Relaxed surfaces of Sr6CaHfB6O18 (R-3)

Miller indices refer to the conventional cell with roughly a = 12.2 Å, c = 9.3 Å. A slab's termination, or an adsorbate's site, needn't be the most stable one. Unless it was free, the lattice is the bulk crystal's, which may come from another functional.

A (3-2-12) slab (24 B, 4 Ca, 4 Hf, 72 O and 24 Sr atoms), relaxed in r2SCAN with the first 56 atoms held:
128
Lattice="9.4343 0 0 -3.2892 14.1517 0 0 0 28.0623" pbc="T T F"
B 3.735 2.529 11.71
Sr 6.349 11.338 11.902
O 4.716 13.502 11.907
B 1.687 5.603 12.021
O -2.4 14.04 12
O 7.003 5.816 12.124
O 5.834 8.807 12.122
O 1.431 6.93 12.193
Sr -0.94 7.977 12.244
B 9.067 0.065 12.496
Sr 6.482 1.761 12.475
Ca 4.717 5.338 12.508
Sr 2.952 8.914 12.541
B 0.368 10.61 12.52
Hf 3.073 12.413 12.508
Sr 0.94 2.699 12.772
O 8.003 3.745 12.823
O 3.6 1.868 12.894
O 2.431 4.859 12.892
B 7.747 5.072 12.995
O -0.889 10.786 13.016
O 1.429 11.324 13.11
Sr -0.204 13.488 13.115
B 5.7 8.146 13.306
O 8.765 0.95 13.492
O 4.597 7.413 13.64
O 4.144 11.209 13.792
O 2.524 13.755 13.974
O -1.096 5.734 14.089
O 6.718 8.281 14.27
O 6.266 12.077 14.422
O 5.386 4.388 14.57
B 5.163 11.343 14.756
Sr 1.632 6.001 14.948
O -0.001 8.165 14.953
O 2.317 8.703 15.046
B 6.404 0.266 15.067
O 2.286 0.478 15.17
O 6.148 1.593 15.239
O 1.117 3.47 15.168
Sr 3.777 2.639 15.29
B 1.06 8.879 15.542
Sr -1.524 10.575 15.521
Ca 0 0 15.554
Sr 7.669 3.576 15.587
B 5.085 5.273 15.566
Hf -1.645 7.076 15.554
Sr 2.368 11.513 15.818
O 5.028 10.682 15.94
O -0.003 12.559 15.87
O 3.859 13.673 15.938
B -0.259 13.886 16.041
O 3.828 5.449 16.062
O 6.146 5.987 16.156
Sr 4.513 8.151 16.161
B 0.983 2.809 16.352
O 7.175 7.461 8.27
O -0.066 8.626 8.308
O 5.118 10.803 8.422
O 5.037 4.468 8.501
O 0.651 1.932 8.708
O 2.689 4.918 8.663
B -1.05 7.808 8.793
Sr 5.321 2.2 8.916
B 8.756 2.369 8.898
O 7.656 1.598 8.973
O 4.302 0.056 9.098
O -0.631 3.75 9.149
B 4.071 5.189 9.091
B 6.218 11.274 9.051
Sr 3.936 12.948 9.064
O 2.188 11.199 9.15
O 6.309 12.631 9.302
Sr 5.425 8.616 9.414
Ca 0.015 10.561 9.443
Hf 1.45 3.694 9.524
Sr 1.627 7.278 9.495
Sr 1.77 0.042 9.644
Sr 7.071 5.447 9.648
O -2.299 10.443 9.705
O -0.725 7.169 10.023
O 3.061 9.074 9.977
B 2.925 10.431 9.971
O 4.255 6.125 10.068
B 1.095 13.498 10.266
O 0.071 12.705 10.709
O 2.618 2.518 10.758
O 1.024 4.884 11.013
O 3.626 11.107 11.037
O 2.176 13.755 11.135
O 4.879 3.135 11.29
O 0.656 9.716 11.537
O 0.772 9.774 16.525
O -0.162 2.202 16.773
O -0.748 5.734 16.927
O 3.693 0.454 17.049
O 7.237 8.382 17.025
O 2.099 2.819 17.305
O 1.357 6.784 17.354
B 0.333 5.991 17.797
O 2.153 12.32 18.04
O -2.827 13.364 17.994
B -1.497 9.058 18.091
O -1.633 10.416 18.085
Sr 2.947 5.296 18.418
O 3.727 9.046 18.357
Sr 3.791 14.042 18.415
Hf 3.268 1.644 18.538
Ca 1.413 8.928 18.619
Sr 5.437 10.873 18.648
Sr -0.199 12.211 18.568
O 4.553 6.858 18.76
O 5.348 1.587 18.914
O -0.76 8.29 18.912
B 0.646 0.148 18.971
O 0.415 5.282 18.964
Sr 6.926 6.541 18.998
B 4.644 8.215 19.012
Sr -0.604 3.137 19.146
O 6.496 3.74 19.09
B 5.396 2.969 19.165
B 2.478 11.681 19.269
O 2.028 0.42 19.399
O 4.067 3.406 19.354
O 9.115 0.869 19.561
O 5.744 8.687 19.64
O 1.494 10.863 19.755
O 3.687 12.028 19.792

A (3-2-12) slab (24 B, 4 Ca, 4 Hf, 72 O and 24 Sr atoms), relaxed in r2SCAN with the first 54 atoms held:
128
Lattice="9.4343 0 0 -3.2892 14.1517 0 0 0 27.4693" pbc="T T F"
Sr 6.349 0.663 11.605
O 4.716 2.827 11.61
O 7.034 3.365 11.704
B -1.602 9.08 11.725
O 3.714 9.293 11.828
O 2.545 12.284 11.826
O -1.858 10.407 11.896
Sr 5.205 11.453 11.948
Hf 3.073 1.738 12.212
B 5.777 3.541 12.2
Sr 3.193 5.238 12.178
Ca 1.428 8.814 12.212
Sr -0.337 12.391 12.245
B -2.921 14.087 12.224
Sr 7.086 6.175 12.475
O 4.714 7.221 12.527
O 0.311 5.345 12.598
O -0.858 8.336 12.596
O 8.545 0.111 12.72
B 4.458 8.549 12.699
O 1.429 0.649 12.813
Sr -0.204 2.813 12.818
B 2.411 11.623 13.01
O 5.476 4.427 13.196
O 1.308 10.889 13.344
O 4.144 0.534 13.496
O 2.524 3.08 13.677
O 5.049 9.211 13.792
O 3.429 11.757 13.974
O 6.266 1.402 14.126
O 2.097 7.864 14.274
B 5.163 0.668 14.46
Sr -1.657 9.478 14.651
O 6.144 11.641 14.656
O -0.972 12.179 14.75
B 3.115 3.742 14.771
O 8.431 3.955 14.874
O 2.859 5.07 14.942
O 7.262 6.946 14.872
Sr 0.487 6.116 14.994
B -2.229 12.355 15.246
Sr 4.621 14.052 15.225
Ca 6.145 3.477 15.258
Sr 4.38 7.053 15.291
B 1.796 8.75 15.27
Hf 4.501 10.552 15.258
Sr 2.368 0.838 15.521
O 5.028 0.007 15.644
O -0.003 1.884 15.573
O 3.859 2.998 15.642
B -0.259 3.211 15.745
O 0.539 8.926 15.766
O 2.857 9.463 15.859
Sr 1.224 11.627 15.864
O -1.01 5.792 7.789
O 5.41 1.081 7.907
O 6.24 12.164 7.992
O 6.536 8.579 8.138
B 6.267 0.407 8.49
O 5.455 4.024 8.6
Sr 1.344 6.073 8.627
B 5.395 11.494 8.624
O 0.009 8.284 8.669
O 2.356 0.463 8.783
Sr 3.553 2.695 8.823
O 1.117 3.56 8.827
Hf 7.664 7.18 8.897
O 2.34 8.841 8.865
Ca 0.25 0.095 9.16
Sr 7.793 3.957 9.171
B 5.078 5.164 9.228
Sr -1.459 10.357 9.152
O 3.811 13.879 9.187
B 1.058 8.932 9.286
O 3.758 5.494 9.474
O 4.675 10.884 9.461
Sr 2.231 11.437 9.544
O 0.032 12.521 9.556
B -0.173 13.868 9.621
O 6.078 6.029 9.713
Sr 4.568 8.104 9.701
B 0.934 2.835 9.946
O -0.184 2.063 10.186
O 0.7 9.837 10.287
O -0.632 5.942 10.487
O 3.711 0.401 10.734
O 7.183 8.443 10.687
O 1.929 2.862 10.949
O 1.532 6.748 11.089
O -2.661 13.23 11.183
B 0.393 6.036 11.414
B 7.18 6.254 16.056
O -2.49 13.213 16.286
O 6.041 5.543 16.38
O 5.644 9.429 16.52
O 3.862 11.89 16.735
O 0.39 3.848 16.783
O -1.23 6.349 16.983
O 6.873 2.454 17.182
O -1.677 10.227 17.284
B 6.639 9.456 17.523
Sr 3.005 4.186 17.769
O 1.495 6.261 17.756
B 4.457 12.574 17.848
Sr 5.342 0.854 17.925
O 4.252 13.921 17.914
O 2.898 1.406 18.008
O 3.815 6.797 17.996
B 6.516 3.359 18.184
B 2.496 7.127 18.241
Sr -0.402 1.934 18.317
Sr -0.22 8.334 18.298
Ca -2.112 12.195 18.31
O 0.473 12.564 18.283
O 5.233 3.45 18.604
Hf -0.091 5.111 18.572
O 6.456 8.731 18.643
Sr 4.02 9.596 18.646
O 5.217 11.828 18.687
B 2.178 0.797 18.846
O 7.564 4.007 18.8
Sr 6.229 6.218 18.843
O 2.118 8.267 18.869
B 1.307 11.884 18.979
O 1.037 3.711 19.331
O 1.333 0.127 19.478
O 2.163 11.209 19.563
O -0.851 6.499 19.68

A (3-2-12) slab (36 B, 6 Ca, 6 Hf, 108 O and 36 Sr atoms), relaxed in r2SCAN with the first 64 atoms held:
192
Lattice="9.4343 0 0 -3.2892 14.1517 0 0 0 34.1544" pbc="T T F"
O -1.096 5.734 14.089
O 6.718 8.281 14.27
O 6.266 12.077 14.422
O 5.386 4.388 14.57
B 5.163 11.343 14.756
Sr 1.632 6.001 14.948
O -0.001 8.165 14.953
O 2.317 8.703 15.046
B 6.404 0.266 15.067
O 2.286 0.478 15.17
O 6.148 1.593 15.239
O 1.117 3.47 15.168
Sr 3.777 2.639 15.29
B 1.06 8.879 15.542
Sr -1.524 10.575 15.521
Ca 0 0 15.554
Sr 7.669 3.576 15.587
B 5.085 5.273 15.566
Hf -1.645 7.076 15.554
Sr 2.368 11.513 15.818
O 5.028 10.682 15.94
O -0.003 12.559 15.87
O 3.859 13.673 15.938
B -0.259 13.886 16.041
O 3.828 5.449 16.062
O 6.146 5.987 16.156
Sr 4.513 8.151 16.161
B 0.983 2.809 16.352
O 0.759 9.764 16.538
O -0.12 2.075 16.686
O -0.573 5.871 16.838
O 7.241 8.417 17.02
O 3.621 0.397 17.135
O 2.001 2.943 17.316
O 1.548 6.739 17.468
O -2.62 13.202 17.616
B 0.445 6.006 17.802
Sr 6.349 0.663 17.994
O 4.716 2.827 17.999
O 7.034 3.365 18.092
B -1.602 9.08 18.113
O 3.714 9.293 18.216
O 2.545 12.284 18.214
O -1.858 10.407 18.285
Sr 5.205 11.453 18.336
Hf 3.073 1.738 18.6
B 5.777 3.541 18.588
Sr 3.193 5.238 18.567
Ca 1.428 8.814 18.6
Sr -0.337 12.391 18.633
B -2.921 14.087 18.612
Sr 7.086 6.175 18.864
O 4.714 7.221 18.916
O 0.311 5.345 18.986
O -0.858 8.336 18.984
O 8.545 0.111 19.108
B 4.458 8.549 19.087
O 1.429 0.649 19.202
Sr -0.204 2.813 19.207
B 2.411 11.623 19.398
O 5.476 4.427 19.584
O 1.308 10.889 19.732
O 4.144 0.534 19.884
O 2.524 3.08 20.066
O 7.221 7.475 8.318
O 4.96 4.455 8.428
O -0.011 8.605 8.408
O 5.198 10.887 8.367
O 0.646 1.932 8.678
O 2.622 4.938 8.739
O 7.657 1.514 8.793
B 8.732 2.316 8.828
Sr 5.328 2.188 8.874
B -0.99 7.758 8.85
Sr 3.958 12.984 8.977
O 4.312 0.044 9.097
B 4.033 5.175 9.073
B 6.257 11.339 9.079
O -0.717 3.686 9.164
O 2.225 11.21 9.162
Sr 5.469 8.681 9.369
Ca 0.052 10.564 9.477
O 6.298 12.668 9.466
Hf 1.361 3.697 9.564
Sr 7.012 5.42 9.594
Sr 1.697 7.258 9.568
Sr 1.794 0.095 9.729
O -2.253 10.485 9.686
O 4.291 6.116 10.038
O -0.662 7.03 10.027
O 3.1 9.092 9.997
B 2.979 10.449 9.971
B 1.138 13.495 10.264
O 2.6 2.499 10.649
O 0.118 12.715 10.743
O 3.713 11.121 11.014
O 2.265 13.736 11.086
O 4.883 3.081 11.183
O 0.976 4.767 11.168
B 3.705 2.503 11.576
O 0.594 9.678 11.606
Sr 6.426 11.363 11.905
O 4.823 13.481 12.033
O 0.962 0.046 12.121
B 1.728 5.505 12.107
O 7.006 5.651 12.101
O 5.955 8.808 12.06
O 1.564 6.848 12.209
Sr -0.91 7.832 12.259
Ca 4.737 5.375 12.406
Hf 3.14 12.427 12.454
B 9.115 0.104 12.596
Sr 6.436 1.769 12.645
Sr 2.947 8.986 12.575
B 0.374 10.633 12.552
O 3.564 1.876 12.776
Sr 0.984 2.664 12.915
O 2.541 4.788 12.937
O 8.005 3.639 13.01
B 7.761 4.976 13.01
O -0.848 10.914 13.087
O 1.493 11.327 13.07
B 5.747 8.165 13.241
Sr -0.154 13.444 13.184
O 4.628 7.429 13.536
O 8.749 0.983 13.58
O 4.143 11.207 13.799
O 2.519 13.771 13.963
O 5.054 9.195 20.191
O 3.43 11.759 20.356
O 6.234 1.385 20.619
O 2.113 7.831 20.574
B 5.115 0.649 20.913
Sr -1.708 9.522 20.97
B 3.101 3.838 21.144
O 2.858 5.175 21.144
O 6.08 11.638 21.084
O -1.014 12.052 21.068
O 8.321 4.026 21.217
Sr 0.444 6.15 21.239
O 7.298 6.939 21.378
Sr 4.427 7.045 21.509
B 1.748 8.71 21.558
B -2.235 12.332 21.602
Sr 4.626 13.98 21.579
Ca 6.125 3.439 21.749
Hf 4.434 10.539 21.701
Sr 2.338 0.982 21.896
O -0.136 1.966 21.945
B -0.3 3.309 22.047
O 0.466 8.768 22.034
O 4.907 0.006 22.094
O 3.856 3.163 22.054
O 2.75 9.485 22.122
Sr 1.147 11.603 22.249
O -2.455 13.287 22.548
B 7.157 6.311 22.579
O 0.452 4.047 22.986
O 5.98 5.733 22.971
O 5.308 9.23 23.069
O 3.86 11.845 23.14
O -1.98 10.251 23.411
O -1.172 6.315 23.505
B 6.435 9.471 23.89
O 2.09 1.784 24.127
O 6.571 2.698 24.117
B 4.594 12.516 24.184
O 4.473 13.874 24.157
Sr -0.366 8.719 24.426
O 0.392 12.481 24.468
Sr -0.269 1.556 24.586
Sr 3.85 3.394 24.56
Hf 0.067 5.118 24.59
O 1.275 10.298 24.689
Ca -1.913 12.402 24.678
Sr 5.393 0.133 24.786
O 2.145 5.128 24.99
O 5.348 11.755 24.992
B 6.829 3.639 25.082
O 6.55 8.77 25.057
B 1.316 11.626 25.075
Sr 3.615 9.982 25.178
B 2.418 1.056 25.304
B 2.13 6.498 25.326
Sr 5.534 6.626 25.28
O 8.241 3.876 25.416
O 3.206 7.3 25.361
O 0.782 6.882 25.477
O 1.439 0.209 25.746
O 5.902 4.36 25.727
O 3.641 1.339 25.837
O 2.375 12.079 25.787

A (3-2-12) slab (36 B, 6 Ca, 6 Hf, 108 O and 36 Sr atoms), relaxed in r2SCAN with the first 64 atoms held:
192
Lattice="9.4343 0 0 -3.2892 14.1517 0 0 0 33.5614" pbc="T T F"
O 5.049 9.211 13.792
O 3.429 11.757 13.974
O 6.266 1.402 14.126
O 2.097 7.864 14.274
B 5.163 0.668 14.46
Sr -1.657 9.478 14.651
O 6.144 11.641 14.656
O -0.972 12.179 14.75
B 3.115 3.742 14.771
O 8.431 3.955 14.874
O 2.859 5.07 14.942
O 7.262 6.946 14.872
Sr 0.487 6.116 14.994
B -2.229 12.355 15.246
Sr 4.621 14.052 15.225
Ca 6.145 3.477 15.258
Sr 4.38 7.053 15.291
B 1.796 8.75 15.27
Hf 4.501 10.552 15.258
Sr 2.368 0.838 15.521
O 5.028 0.007 15.644
O -0.003 1.884 15.573
O 3.859 2.998 15.642
B -0.259 3.211 15.745
O 0.539 8.926 15.766
O 2.857 9.463 15.859
Sr 1.224 11.627 15.864
B 7.128 6.285 16.056
O -2.53 13.241 16.242
O 6.025 5.552 16.39
O 5.572 9.348 16.542
O 3.952 11.894 16.723
O 0.332 3.873 16.838
O -1.289 6.42 17.02
O -1.741 10.216 17.172
O 6.814 2.527 17.32
B 6.59 9.482 17.506
Sr 3.06 4.14 17.697
O 1.427 6.304 17.702
O 3.745 6.842 17.796
B 4.543 12.556 17.817
O 2.545 1.609 17.918
O 0.425 12.769 17.92
Sr 5.205 0.778 18.04
O 4.287 13.884 17.988
Sr -0.337 1.716 18.337
B 6.513 3.412 18.316
Hf -0.217 5.215 18.304
B 2.488 7.018 18.292
Sr -0.096 8.714 18.271
Ca -1.861 12.291 18.304
Sr 3.796 9.652 18.567
O 1.425 10.698 18.619
O 6.456 8.821 18.69
O 5.287 11.812 18.688
O 5.256 3.588 18.812
B 1.169 12.025 18.791
O 7.574 4.126 18.905
Sr 5.941 6.29 18.91
B 2.411 0.948 19.102
O 2.187 7.903 19.288
O 1.308 0.214 19.436
O 0.855 4.01 19.588
O -0.765 6.556 19.769
O -1.029 5.814 7.791
O 5.439 1.146 7.9
O 6.24 12.163 7.997
O 6.547 8.601 8.179
B 6.271 0.447 8.495
O 5.426 4.077 8.596
Sr 1.349 6.098 8.615
B 5.402 11.5 8.647
O 2.339 0.454 8.75
O -0.007 8.294 8.72
Sr 3.563 2.675 8.809
O 1.145 3.597 8.804
Hf 7.668 7.19 8.916
O 2.327 8.831 8.863
Ca 0.218 0.103 9.143
Sr 7.772 3.944 9.138
B 5.064 5.208 9.243
Sr -1.457 10.391 9.199
O 3.803 13.898 9.179
B 1.058 8.946 9.312
O 3.753 5.563 9.492
O 4.691 10.878 9.482
O 0.027 12.522 9.546
Sr 2.262 11.47 9.581
B -0.185 13.87 9.592
Sr 4.562 8.155 9.665
O 6.079 6.049 9.752
B 0.947 2.867 9.92
O -0.171 2.1 10.147
O 0.723 9.85 10.316
O -0.646 5.922 10.501
O 3.707 0.421 10.688
O 7.16 8.415 10.774
O 1.931 2.897 10.937
O 1.508 6.749 11.091
O -2.742 13.215 11.129
B 0.383 6.025 11.42
O 4.693 2.831 11.598
Sr 6.342 0.689 11.698
O 7.027 3.24 11.663
B -1.621 9.09 11.776
O 3.781 9.327 11.786
O 2.644 12.328 11.809
O -1.874 10.447 11.919
Sr 3.18 5.254 12.116
Sr 5.241 11.406 12.081
Hf 3.077 1.733 12.178
B 5.791 3.528 12.161
Ca 1.447 8.785 12.238
Sr -0.37 12.391 12.219
B -2.958 14.087 12.173
Sr 7.057 6.289 12.373
O 0.309 5.339 12.611
O 4.64 7.213 12.566
O 8.535 0.12 12.722
O 1.44 0.582 12.731
O -0.817 8.406 12.654
B 4.458 8.551 12.684
Sr -0.207 2.876 12.784
B 2.434 11.657 12.99
O 5.527 4.436 13.139
O 1.316 10.952 13.288
O 4.156 0.527 13.48
O 2.538 3.061 13.67
O 1.746 12.706 19.891
O 3.417 1.089 20.081
O 2.968 4.816 20.273
O -1.244 11.331 20.423
B 1.85 4.111 20.572
O 6.133 1.034 20.83
O 8.473 1.496 20.84
Sr 4.491 12.891 20.778
B -0.175 7.217 20.877
O 5.101 7.361 20.908
O -0.356 8.554 20.995
O 3.975 10.428 20.95
Sr 6.662 9.478 21.188
Sr 4.653 3.376 21.342
Ca 2.836 6.982 21.323
B 7.242 1.681 21.388
Sr 1.104 10.513 21.446
B -1.507 12.239 21.4
Hf 1.207 14.034 21.384
Sr -0.958 4.361 21.48
O 6.157 5.32 21.643
O 1.639 3.44 21.752
O 0.503 6.44 21.775
B 5.905 6.678 21.786
Sr 1.231 0.927 21.864
O -2.743 12.527 21.899
O -0.409 12.936 21.963
B 3.901 9.743 22.141
O 7.026 2.552 22.433
O 2.776 9.019 22.47
O 2.353 12.871 22.624
O 6.558 7.352 22.788
O 3.866 1.195 22.873
O 4.93 9.846 23.061
O 3.561 5.917 23.245
O 4.455 13.668 23.414
B 3.337 12.9 23.641
O -1.795 9.718 23.809
Sr -0.278 7.612 23.896
B 4.469 1.897 23.969
O 4.256 3.246 24.015
Sr 2.022 4.297 23.981
O -0.407 4.889 24.079
O 0.531 10.205 24.07
B 3.226 6.822 24.249
B -0.78 10.56 24.318
Ca 7.356 1.513 24.418
O 0.481 1.87 24.382
Sr 5.741 5.377 24.362
Sr 5.946 11.824 24.423
Hf 6.05 8.577 24.646
O 1.957 6.937 24.699
O 5.234 1.162 24.811
O 4.291 7.473 24.841
O 3.139 12.17 24.757
Sr 0.72 13.093 24.752
B 8.316 4.268 24.914
Sr 2.935 9.669 24.947
O -1.142 11.69 24.965
B 1.302 1.169 25.066
O 7.171 7.167 25.383
O 7.479 3.605 25.564
O 2.134 0.47 25.661
O 5.312 9.954 25.77
